Relaxed structures: amorphous SiO2/HfO2 with an oxide layer of 50% Eu and 50% Ta

Each slab has the added oxide between SiO2 below and HfO2 above. Learned potentials melted, quenched and relaxed it. DFT then relaxed only its middle, for up to 12 steps.

A slab (Eu4Hf24O112Si24Ta4), relaxed in r2SCAN:
168
Lattice="10.5 0 0 0 10.5 0 0 0 29" pbc="T T F"
O 4.976 3.59 5.039
O 7.311 4.863 5.09
O 5.118 6.359 5.099
O 5.819 0.955 5.24
O 6.064 8.851 5.151
O 8.697 2.614 5.345
O 8.28 0.032 5.371
O 0.345 1.408 5.417
O 3.318 1.573 5.517
Si 5.746 4.946 5.555
Si 4.845 2.131 5.791
O 9.864 5.05 5.848
Si 5.002 7.804 5.829
O 3.46 8.271 5.754
Si 6.719 10.214 5.776
Si 9.296 1.217 5.921
Si 8.514 4.124 5.902
Si 1.825 1.175 6.095
O 1.703 10.051 6.1
O 1.164 7.209 6.306
Si 2.095 8.552 6.581
Si 0.31 5.913 6.88
O 5.679 4.941 7.188
O 5.481 2.404 7.301
O 1.847 2.175 7.383
O 7.958 3.794 7.399
O 5.318 7.782 7.429
O 6.62 9.999 7.413
O 9.252 0.925 7.55
O 1.253 4.799 7.612
Si 6.4 3.652 7.872
O 9.771 6.56 7.905
O 2.117 8.838 8.179
Si 1.799 3.466 8.361
Si 5.643 9.071 8.362
O 8.858 8.914 8.579
O 4.357 10.012 8.68
Si 8.849 0.054 8.858
Si 8.995 7.375 9.018
O 3.145 3.856 9.108
O 7.547 6.583 9.14
Si 2.953 9.587 9.342
O 6.532 3.422 9.475
O 7.584 0.819 9.593
O 0.87 2.74 9.674
O 10.122 0.259 9.822
O 6.239 8.607 9.792
O 2.213 0.395 9.899
Si 0.848 1.168 10.288
Si 6.567 7.095 10.344
Si 6.794 1.991 10.426
O 9.684 7.407 10.487
O 3.263 8.511 10.499
O 5.039 6.465 10.62
O 5.296 1.786 10.904
Eu 4.452 3.832 10.862
O 9.556 4.987 11.423
Si 4.152 7.629 11.484
O 7.708 2.531 11.662
Si 9.075 6.46 11.678
O 7.452 6.794 11.667
O 0.657 1.362 11.884
Eu 0.598 3.64 12.093
O 5.338 8.386 12.279
O 2.778 3.74 12.356
O 3.098 7.019 12.54
O 5.145 4.411 13.04
Si 8.118 2.332 13.233
O 9.576 6.956 13.156
O 8.443 0.778 13.52
O 9.628 2.878 13.509
Hf 10.468 0.871 13.885
Si 5.551 8.6 13.896
O 4.038 1.888 14.075
Ta 3.804 3.761 14.05
O 2.025 10.483 14.077
Si 3.204 6.946 14.172
O 4.758 9.952 14.188
O 7.203 3.191 14.278
O 7.109 8.593 14.324
O 9.936 9.342 14.441
O 1.277 2.47 14.541
O 2.791 5.415 14.513
Si 3.529 0.44 14.565
O 4.729 7.35 14.573
Ta 8.848 7.821 14.652
O 2.127 7.692 15.098
O 7.694 6.068 15.157
Ta 6.867 4.47 15.648
O 4.944 4.114 15.737
O 10.357 0.908 16.041
O 3.367 0.379 16.172
O 9.857 7.401 16.246
Eu 1.434 9.521 16.17
Ta 0.925 2.615 16.4
Eu 1.429 5.861 16.405
O 2.527 3.752 16.458
O 10.384 4.205 16.503
O 7.855 3.702 16.963
O 1.889 1.628 17.796
Hf 4.055 4.196 17.841
O 5.722 5.336 17.772
O 5.304 9.687 17.942
O 0.099 9.395 18.026
O 4.875 2.303 18.132
O 2.899 5.874 18.061
O 2.595 9.277 18.095
Hf 3.765 0.417 18.226
O 10.092 2.388 18.21
Hf 9.308 0.476 18.297
Hf 9.428 7.65 18.314
O 8.082 9.147 18.336
Hf 9.268 4.338 18.41
O 0.257 5.961 18.373
O 8.173 6.137 18.559
O 7.545 0.975 19.074
O 2.535 3.769 19.37
Hf 6.404 9.48 19.447
Hf 6.213 2.376 19.645
O 7.629 3.863 19.571
Hf 6.468 5.689 19.555
Hf 1.275 2.24 19.676
Hf 1.438 9.251 19.749
Hf 1.747 5.68 19.767
O 2.429 0.586 19.923
O 10.318 0.541 20.002
O 5.095 4.162 20.015
O 5.87 7.585 19.979
O 5.162 0.584 20.074
O 0.046 4.071 20.07
O 2.218 7.52 20.12
O 10.181 7.881 20.086
O 3.382 2.338 21.662
O 8.633 2.334 21.661
O 3.384 5.831 21.657
O 8.631 5.836 21.657
O 3.381 9.347 21.654
O 8.63 9.346 21.653
O 0.657 2.336 21.86
O 5.907 2.333 21.851
O 0.654 5.833 21.854
O 5.905 5.829 21.858
O 0.655 9.338 21.85
O 5.904 9.333 21.854
Hf 4.788 0.584 22.143
Hf 10.038 0.586 22.145
Hf 4.789 4.08 22.148
Hf 10.041 4.083 22.148
Hf 4.794 7.582 22.144
Hf 10.042 7.586 22.141
Hf 2.125 2.335 23.248
Hf 7.372 2.331 23.243
Hf 2.127 5.833 23.239
Hf 7.377 5.83 23.242
Hf 2.126 9.338 23.238
Hf 7.377 9.335 23.239
O 3.415 0.586 23.616
O 8.664 0.583 23.618
O 3.417 4.085 23.62
O 8.664 4.085 23.617
O 3.418 7.587 23.609
O 8.669 7.587 23.61
O 0.973 0.583 23.672
O 6.221 0.584 23.668
O 0.976 4.087 23.674
O 6.224 4.079 23.673
O 0.979 7.586 23.663
O 6.23 7.581 23.669

A slab (Eu4Hf24O112Si24Ta4), relaxed in r2SCAN:
168
Lattice="10.5 0 0 0 10.5 0 0 0 31" pbc="T T F"
O 4.485 0.013 5.47
O 4.401 7.62 5.532
O 4.502 2.638 6.016
O 2.312 8.982 6.11
Si 3.951 9.093 6.068
O 3.802 5.15 6.212
Si 5.057 1.201 6.467
O 6.688 1.162 6.631
O 2.048 3.235 6.844
Si 4.222 6.594 6.813
Si 3.596 3.694 6.86
O 0.42 6.954 7.247
Si 1.615 8.083 7.319
O 8.996 0.065 7.519
O 10.227 4.294 7.469
O 4.698 9.013 7.532
O 5.656 6.439 7.555
O 8.428 6.353 7.745
O 2.917 7.122 7.728
Si 7.608 0.792 7.948
Si 0.862 3.185 7.944
O 4.47 0.941 7.984
Si 9.959 5.845 7.985
O 0.477 1.61 8.127
O 0.916 9.347 8.12
Si 10.395 0.1 8.381
O 4.059 3.789 8.408
Si 6.963 6.134 8.447
O 6.933 4.547 8.738
Si 5.059 10.08 8.68
O 8.03 2.126 8.819
O 6.671 10.283 8.847
O 1.39 3.783 9.371
O 6.88 7.415 9.439
O 10.315 5.878 9.571
Si 7.603 3.378 9.661
O 9.912 0.043 9.916
Si 4.655 3.532 9.961
O 4.341 9.696 10.067
O 6.151 2.865 10.265
Si 0.1 4.457 10.312
O 9.048 3.788 10.365
O 4.846 5.016 10.678
O 3.742 2.521 10.931
Si 7.335 7.758 10.937
O 8.752 8.491 11.101
Si 9.422 9.983 11.343
O 7.208 6.245 11.548
O 6.232 8.747 11.628
Si 4.773 9.432 11.607
O 0.643 4.67 11.804
Si 5.836 5.446 11.913
O 8.4 0.415 12.141
O 0.321 9.875 12.175
O 4.91 0.422 12.302
Si 3.8 1.656 12.321
O 3.649 8.572 12.37
O 2.379 0.955 12.729
O 6.324 4.107 12.697
O 5.064 6.372 12.964
O 1.957 6.6 13.032
O 9.835 6.657 13.011
Si 0.622 5.654 13.108
Si 1.271 10.412 13.33
O 4.285 2.604 13.56
Si 2.823 7.837 13.573
Eu 7.381 0.066 13.995
Si 5.611 3.5 14
O 1.841 9.068 14.087
Si 9.041 7.271 14.283
O 7.571 6.586 14.396
O 6.029 8.831 14.37
O 8.994 8.894 14.365
O 0.531 4.808 14.461
O 0.44 0.609 14.586
O 6.639 2.475 14.749
Ta 5.735 7.064 14.668
O 3.695 7.378 14.883
O 5.045 4.559 15.076
O 9.922 6.864 15.626
O 2.734 1.102 15.874
O 9.639 2.822 15.894
Ta 0.731 1.814 16.095
O 7.771 0.807 16.228
O 1.688 3.391 16.287
Eu 0.02 8.915 16.31
Hf 10.489 4.936 16.428
Eu 3.908 3.113 16.487
O 8.107 4.767 16.521
Ta 7.655 2.892 16.572
O 5.765 6.779 16.589
O 5.107 9.901 16.709
O 2.325 8.787 16.791
O 7.997 8.395 16.938
Ta 3.383 10.326 17.142
O 1.611 5.772 17.224
Eu 3.536 6.852 17.243
O 5.976 3.135 17.533
O 0.558 0.708 17.596
Hf 7.115 9.984 17.563
Hf 7.606 6.54 17.686
O 9.537 6.088 18.125
O 3.965 1.508 18.2
O 8.329 2.591 18.265
O 0.175 3.786 18.356
O 3.639 4.382 18.383
O 10.459 8.78 18.5
O 8.467 10.475 18.938
O 3.134 9.809 19.038
O 6.424 5.549 19.06
Hf 1.756 4.692 19.156
O 5.938 9.757 19.235
O 4.445 7.403 19.306
Hf 5.537 3.823 19.511
O 7.937 7.522 19.539
Hf 0.052 0.002 19.642
O 1.805 6.611 19.746
Hf 10.003 7.251 19.73
Hf 9.086 3.583 19.788
Hf 4.567 0.637 19.914
Hf 2.976 8.25 20.359
O 6.434 1.177 20.637
O 9.873 2.017 20.573
O 10.188 5.186 20.594
O 7.206 3.587 20.66
Hf 5.825 6.718 20.748
O 1.023 8.729 20.721
Hf 7.437 9.899 20.694
O 1.556 0.708 20.946
O 1.904 3.586 20.876
O 4.62 5.019 20.873
O 4.493 2.439 21.038
O 9.383 9.85 21.14
O 3.998 10.003 21.442
O 6.83 8.256 21.711
O 9.68 7.304 21.787
O 4.003 7.443 21.906
Hf 0.772 2.125 22.093
Hf 3.477 3.911 22.231
Hf 6.189 2.102 22.476
O 6.666 5.94 22.536
Hf 0.34 5.645 22.559
Hf 0.215 9.09 22.609
O 6.929 0.055 22.689
O 2.385 5.426 22.834
Hf 3.288 0.335 23.069
O 10.478 3.76 23.115
O 10.436 0.592 23.212
O 2.536 2.263 23.241
Hf 8.15 7.378 23.151
O 5.17 3.887 23.343
O 7.958 2.466 23.407
O 2.003 9.39 23.373
O 0.916 7.301 23.621
Hf 3.007 7.459 23.624
O 9.092 9.057 23.768
O 5.004 1.077 23.893
O 9.214 5.8 23.857
Hf 8.726 0.716 24.327
O 4.124 9.191 24.325
Hf 6.044 9.642 24.306
Hf 5.811 5.6 24.366
Hf 8.85 3.843 24.542
O 6.609 7.67 24.477
O 4.057 6.331 24.869
O 7.196 4.601 25.34
O 9.449 2.187 25.446
O 7.284 0.023 25.497

A slab (Eu4Hf24O112Si24Ta4), relaxed in r2SCAN:
168
Lattice="10.5 0 0 0 10.5 0 0 0 30" pbc="T T F"
O 0.985 2.749 5.444
O 1.237 5.369 5.57
O 4.037 5.784 5.641
O 2.121 0.061 5.818
O 10.129 0.573 5.818
O 2.299 7.861 5.795
O 9.185 4.072 6.026
Si 0.334 4.105 6.141
O 6.572 4.59 6.129
Si 2.515 6.272 6.118
O 8.583 8.67 6.123
Si 1.067 1.28 6.153
O 7.373 2.01 6.206
O 6.233 7.219 6.189
Si 5.492 5.781 6.455
Si 7.741 3.559 6.657
Si 1.964 9.177 6.693
Si 9.562 9.841 6.731
O 6.373 9.893 6.662
Si 7.108 8.425 6.822
Si 7.122 0.737 7.221
O 0.416 9.106 7.243
O 8.574 0.166 7.748
O 1.441 1.63 7.722
O 0.587 4.054 7.741
O 2.531 6.176 7.736
O 5.068 5.57 8.016
O 2.905 9.26 8.019
O 7.752 3.458 8.313
O 3.155 3.699 8.286
O 7.347 8.009 8.381
O 6.284 1.317 8.477
Si 1.657 3.068 8.458
Si 3.575 5.255 8.57
Si 7.101 2.42 9.413
Si 2.803 9.666 9.544
O 3.142 0.749 9.774
O 1.19 3.216 10.017
Si 7.548 8.018 9.983
O 3.628 5.626 10.11
O 1.331 9.318 10.133
O 8.187 1.604 10.319
O 8.22 9.44 10.311
O 3.876 8.848 10.412
O 6.204 3.258 10.463
O 8.511 6.799 10.49
O 6.148 7.842 10.811
Si 8.577 0.264 11.15
Si 3.343 1.14 11.344
O 10.153 0.282 11.502
Si 1.603 3.477 11.565
Si 4.779 8.231 11.572
Si 0.97 9.865 11.617
O 2.972 2.643 11.718
Si 3.624 5.487 11.711
O 4.857 0.96 11.768
Si 6.231 3.865 11.983
O 2.114 4.962 12.042
Si 8.447 6.194 12.011
O 2.256 0.219 12.131
O 7.274 5.089 12.062
O 4.773 4.511 12.271
O 3.989 6.972 12.288
O 0.445 2.919 12.539
O 7.771 0.137 12.557
O 0.819 8.656 12.673
O 9.703 5.662 12.81
O 7.97 7.568 12.851
O 4.992 9.167 12.902
O 6.603 2.743 13.11
Hf 6.025 0.72 13.274
Si 0.233 2.45 14.07
Si 0.901 8.697 14.295
Ta 8.008 8.53 14.417
O 9.783 9.425 14.528
O 0.882 1.079 14.604
O 9.204 2.317 14.592
O 2.409 9.245 14.75
O 6.602 9.747 14.759
Eu 10.166 5.553 14.94
Hf 4.67 8.509 14.868
O 5.34 1.512 15.019
O 0.943 3.637 15.008
O 0.857 7.3 15.032
O 6.234 7.287 15.004
Eu 7.18 2.929 15.551
O 8.6 7.358 15.732
Hf 10.002 0.56 16.04
O 8.372 4.764 16.095
O 5.688 4.733 16.171
O 3.694 7.335 16.177
O 4.431 9.806 16.346
O 3.378 2.972 16.396
Hf 7.029 6.136 16.484
O 8.089 1.012 16.627
Hf 4.483 1.291 16.788
O 0.603 9.635 16.755
Ta 1.588 3.225 16.902
Hf 2.455 9.131 16.855
O 1.223 5.098 17.138
O 0.33 1.937 17.197
Eu 3.943 5.528 17.408
O 6.032 1.921 17.763
O 2.842 0.465 17.915
O 5.998 6.428 18.223
O 2.061 7.768 18.267
O 8.767 2.911 18.518
O 9.517 7.141 18.549
Ta 7.765 1.147 18.592
O 9.246 0.053 18.68
O 2.286 3.109 18.756
Hf 0.612 6.112 18.837
O 6.705 10.151 19.318
O 2.578 5.792 19.519
Hf 2.287 0.856 19.892
O 4.667 4.53 19.926
O 0.201 4.503 19.96
Eu 9.505 8.782 19.978
Hf 6.128 5.823 20.13
O 1.244 9.647 20.085
Ta 9.137 3.432 20.247
Hf 2.523 8.069 20.165
O 3.843 9.722 20.187
O 7.773 4.694 20.311
Hf 2.808 3.982 20.426
O 7.908 1.866 20.616
Hf 5.694 9.22 20.631
O 0.753 1.979 20.697
O 3.751 2.042 20.703
O 0.705 7.22 20.684
O 4.515 7.342 20.665
O 7.288 7.612 20.651
O 2.408 0.41 22.291
O 5.917 0.413 22.288
O 9.418 0.413 22.284
O 2.406 5.662 22.292
O 5.915 5.667 22.288
O 9.412 5.666 22.295
O 2.41 2.934 22.49
O 5.913 2.938 22.481
O 9.411 2.94 22.482
O 2.42 8.187 22.487
O 5.92 8.19 22.479
O 9.423 8.188 22.487
Hf 0.659 1.82 22.773
Hf 4.163 1.822 22.776
Hf 7.665 1.822 22.77
Hf 0.669 7.07 22.781
Hf 4.169 7.073 22.774
Hf 7.669 7.073 22.775
Hf 2.411 4.405 23.876
Hf 5.914 4.407 23.87
Hf 9.412 4.406 23.875
Hf 2.421 9.655 23.876
Hf 5.922 9.655 23.871
Hf 9.422 9.658 23.871
O 0.664 0.444 24.245
O 4.166 0.446 24.244
O 7.673 0.446 24.239
O 4.162 5.697 24.242
O 7.66 5.699 24.248
O 0.657 3.253 24.302
O 4.165 3.257 24.301
O 7.661 3.256 24.298
O 0.663 5.695 24.253
O 0.674 8.503 24.308
O 4.176 8.505 24.302
O 7.669 8.506 24.3

A slab (Eu4Hf24O112Si24Ta4), relaxed in r2SCAN:
168
Lattice="10.5 0 0 0 10.5 0 0 0 30" pbc="T T F"
O 5.09 1.649 5.512
O 2.459 2.173 5.527
O 3.092 10.142 5.495
O 7.808 2.2 5.777
O 2.63 7.328 5.801
Si 3.602 1.123 5.997
O 6.095 4.151 6.038
O 10.441 2.784 6.092
Si 6.279 2.517 6.229
O 2.141 4.635 6.185
O 0.182 6.115 6.247
O 9.418 0.23 6.255
Si 3.26 8.761 6.345
Si 1.507 3.139 6.424
Si 9.194 1.832 6.553
Si 1.749 6.162 6.577
O 4.846 8.746 6.568
O 8.343 5.433 6.684
O 9.32 8.074 6.812
Si 6.777 5.261 7.029
O 6.265 6.781 6.984
O 7.219 9.412 7.107
Si 9.443 6.507 7.183
Si 8.832 9.543 7.208
Si 6.088 8.315 7.474
O 3.617 1.126 7.628
O 6.202 2.205 7.827
O 2.619 8.9 7.822
O 1.699 2.822 8.019
O 8.988 1.961 8.178
O 1.749 6.509 8.185
O 6.53 4.688 8.529
Si 3.077 2.262 8.655
O 9.324 9.931 8.706
O 4.138 3.494 8.755
O 9.465 6.393 8.815
Si 5.746 3.326 8.906
Si 2.61 7.685 8.897
O 5.972 8.357 9.107
O 3.969 6.852 9.211
Si 9.431 0.919 9.36
O 0.369 1.115 10.107
O 2.919 1.581 10.088
Si 5.021 7.622 10.18
O 1.888 8.204 10.227
O 5.97 2.664 10.353
Si 9.742 6.326 10.465
O 8.408 1.1 10.586
Si 1.678 1.184 11.024
O 0.404 5.482 11.022
O 8.234 5.892 11.123
O 9.784 7.941 11.129
O 4.244 8.736 11.111
O 5.663 6.524 11.165
Si 2.659 8.823 11.482
O 2.073 10.29 11.749
Si 5.862 2.417 11.912
Si 7.065 6.58 11.954
Si 8.367 1.036 12.184
O 7.4 8.153 12.225
O 1.711 2.216 12.289
Si 8.996 8.457 12.407
O 6.739 1.152 12.455
O 4.39 2.223 12.552
O 6.497 3.737 12.556
O 8.942 10.084 12.723
O 2.389 8.023 12.867
O 9.239 2.102 13.013
Si 2.961 2.325 13.296
O 6.92 6.03 13.509
Si 6.769 4.471 13.942
O 9.4 7.901 13.92
O 2.835 3.787 14.07
O 3.048 1.221 14.483
O 8.225 4.087 14.546
Ta 2.222 7.798 14.71
O 7.743 1.287 15.004
Ta 9.33 2.402 14.986
O 5.601 4.115 14.996
Eu 8.341 9.678 15.142
Eu 9.37 5.928 15.188
O 1.372 6.173 15.153
O 0.129 1.064 15.316
O 0.224 3.909 15.344
O 3.884 7.68 15.368
Eu 5.481 1.282 15.52
O 1.522 9.232 15.641
Ta 2.074 4.335 15.663
O 6.25 9.674 15.764
Hf 1.966 0.637 16.158
O 2.438 2.689 16.644
O 7.306 5.792 16.593
O 3.476 5.192 16.706
O 3.841 0.248 16.817
O 8.913 2.604 16.869
Hf 5.656 4.705 16.94
O 6.094 2.666 17.145
Eu 4.805 8.761 17.098
O 9.842 6.223 17.241
O 9.01 9.516 17.203
O 5.094 6.651 18.183
O 1.494 0.866 18.265
Hf 7.836 2.464 18.44
O 6.881 0.481 18.512
Hf 8.424 5.892 18.465
O 2.185 7.505 18.524
O 1.695 4.345 18.607
O 6.913 4.395 18.604
Hf 2.725 2.516 18.717
O 4.294 3.97 18.819
Hf 3.226 5.855 18.827
O 7.534 7.8 18.772
Ta 8.343 9.651 18.885
O 9.217 3.879 19.249
O 9.193 0.988 19.401
O 4.87 9.194 19.456
O 4.043 1.538 19.789
O 9.993 9.164 19.772
O 9.946 6.273 19.916
Hf 0.573 0.512 20.024
Hf 0.917 7.707 20.03
Hf 5.618 0.485 20.122
Hf 0.363 4.449 20.104
Hf 5.862 7.546 20.063
Hf 5.732 4.32 20.22
O 1.452 2.441 20.425
O 6.724 2.429 20.467
O 4.502 6.001 20.473
O 1.882 5.922 20.609
O 7.085 5.88 20.604
O 7.11 9.436 20.65
O 1.805 9.486 20.627
O 0.598 0.678 22.214
O 5.848 0.673 22.226
O 0.593 4.173 22.215
O 5.843 4.168 22.228
O 0.595 7.675 22.216
O 5.844 7.664 22.227
O 3.127 0.672 22.41
O 8.376 0.67 22.419
O 3.123 4.177 22.412
O 8.37 4.168 22.428
O 3.125 7.675 22.412
O 8.373 7.67 22.423
Hf 2.01 2.424 22.693
Hf 7.259 2.418 22.714
Hf 2.009 5.925 22.696
Hf 7.259 5.919 22.714
Hf 2.01 9.425 22.696
Hf 7.262 9.42 22.71
Hf 4.593 0.671 23.807
Hf 9.851 0.671 23.805
Hf 4.592 4.172 23.808
Hf 9.851 4.169 23.806
Hf 4.592 7.671 23.808
Hf 9.849 7.671 23.806
O 0.646 2.424 24.172
O 3.446 2.423 24.223
O 5.889 2.418 24.187
O 8.703 2.418 24.239
O 0.645 5.922 24.172
O 3.446 5.925 24.227
O 5.889 5.916 24.187
O 8.704 5.922 24.236
O 0.644 9.426 24.171
O 3.446 9.423 24.23
O 5.888 9.42 24.177
O 8.703 9.422 24.236

A slab (Eu4Hf24O112Si24Ta4), relaxed in r2SCAN:
168
Lattice="10.5 0 0 0 10.5 0 0 0 30" pbc="T T F"
O 4.387 8.602 5.424
O 2.157 7.042 5.564
O 7.006 9.18 5.589
O 1.742 9.541 5.642
O 4.971 0.527 5.834
O 9.665 8.575 5.851
Si 2.89 8.423 5.999
Si 5.517 9.542 6.141
O 10.315 5.756 6.244
O 5.868 2.868 6.278
O 2.182 4.626 6.303
O 7.888 6.806 6.348
O 10.125 0.453 6.372
O 8.047 4.34 6.448
Si 8.16 8.385 6.423
Si 1.388 6 6.541
Si 0.329 9.527 6.461
O 3.144 2.26 6.587
Si 4.702 1.822 6.745
O 0.4 2.81 6.762
Si 8.85 5.644 6.912
Si 1.938 3.24 7.066
Si 7.188 3.207 7.17
Si 9.874 1.693 7.343
O 8.286 2.009 7.326
O 3.113 8.473 7.616
O 5.635 9.435 7.754
O 8.072 8.752 8.017
O 0.643 9.047 7.999
O 1.496 6.551 8.073
O 4.987 1.571 8.338
O 8.966 5.626 8.536
Si 1.843 8.073 8.54
O 6.578 3.609 8.64
O 1.97 3.516 8.651
O 10.328 1.296 8.828
Si 6.776 9.222 8.881
Si 5.428 2.723 9.357
O 7.058 0.108 9.719
O 6.36 8.029 9.865
O 4.202 3.488 10.007
O 9.914 3.604 9.959
Si 9.183 5.067 10.049
O 1.905 8.406 10.108
Si 0.063 2.143 10.213
Si 2.53 3.564 10.199
O 1.615 2.284 10.687
O 7.749 4.678 10.763
O 5.749 1.973 10.901
O 2.296 4.978 10.919
O 9.882 6.12 11.003
O 4.051 7.457 11.06
Si 6.411 0.375 11.188
Si 5.524 8.121 11.267
O 9.842 1.373 11.45
Si 2.582 8.013 11.521
O 5.304 9.774 11.479
Si 4.914 2.803 12.213
O 7.551 0.416 12.318
O 3.371 3.281 12.281
Si 7.507 4.33 12.309
O 1.695 6.894 12.304
O 5.874 4.095 12.461
O 6.307 7.472 12.469
Si 8.806 1.46 12.663
O 2.735 9.12 12.721
O 8.193 2.934 12.778
Ta 2.725 5.185 12.914
Eu 10.055 6.42 13.115
O 5.106 1.534 13.196
O 7.979 5.433 13.357
O 1.136 4.685 13.547
O 9.527 8.547 13.611
O 3.722 6.864 13.878
O 9.198 0.889 14.119
Si 3.159 8.379 14.188
Eu 5.921 6.356 14.324
O 3.855 4.495 14.48
Ta 8.506 9.606 14.694
O 4.411 9.288 14.785
Hf 4.863 0.825 15.027
O 7.234 8.159 15.083
O 1.867 8.245 15.178
O 6.809 0.071 15.367
O 3.064 1.448 15.644
O 5.442 2.537 15.926
Hf 3.542 3.422 16.102
O 6.923 5.024 16.119
O 1.586 3.93 16.171
O 10.366 6.289 16.201
O 9.46 9.501 16.34
O 5.294 7.102 16.549
Hf 5.968 8.941 16.517
Eu 7.569 2.887 16.629
Hf 0.598 8.21 16.683
O 4.66 10.363 17.097
Ta 0.479 4.805 17.283
O 1.427 9.826 17.34
O 4.163 4.869 17.397
O 9.532 3.655 17.544
Hf 2.885 0.569 17.584
Ta 5.881 5.536 17.584
O 7.481 1.19 18.117
O 3.293 2.509 18.088
O 7.205 8.951 18.064
O 1.302 6.522 18.303
Hf 9.002 10.241 18.408
O 6.655 3.908 18.521
O 9.956 8.389 18.66
O 10.183 1.268 18.81
O 3.4 7.977 18.81
O 1.35 4 18.913
O 6.587 6.53 19.072
Si 2.613 6.689 19.361
O 2.867 0.288 19.543
O 9.628 5.128 19.75
Hf 10.328 2.948 19.808
O 3.368 5.362 19.839
Hf 6.709 1.362 19.934
Hf 3.125 3.361 19.884
Hf 10.223 7 20.008
Hf 6.815 8.499 20.029
O 5.521 10.183 20.057
O 8.08 10.223 20.163
Hf 3.741 9.297 20.308
Eu 7.436 4.868 20.386
O 5.025 2.455 20.56
O 8.353 2.561 20.595
O 1.657 7.313 20.625
O 1.536 2.411 20.723
O 8.408 7.348 20.733
O 5.092 7.752 20.775
O 3.282 3.661 22.302
O 6.784 3.658 22.302
O 10.281 3.661 22.301
O 3.288 8.907 22.297
O 6.783 8.91 22.3
O 10.29 8.912 22.297
O 3.285 1.133 22.488
O 6.78 1.133 22.492
O 10.282 1.135 22.495
O 3.283 6.382 22.498
O 6.787 6.38 22.489
O 10.279 6.384 22.496
Hf 1.533 2.251 22.781
Hf 5.031 2.252 22.783
Hf 8.531 2.25 22.783
Hf 1.532 7.498 22.78
Hf 5.035 7.498 22.782
Hf 8.532 7.5 22.78
Hf 3.279 4.912 23.888
Hf 6.783 4.914 23.885
Hf 10.278 4.913 23.886
Hf 3.285 10.163 23.879
Hf 6.781 10.165 23.884
Hf 10.284 10.163 23.881
O 8.536 8.873 24.249
O 1.536 0.809 24.304
O 5.03 0.814 24.311
O 8.53 0.813 24.31
O 1.53 3.617 24.257
O 5.029 3.62 24.258
O 8.53 3.62 24.256
O 1.526 6.059 24.31
O 5.035 6.061 24.309
O 8.528 6.065 24.316
O 1.537 8.867 24.252
O 5.036 8.87 24.254
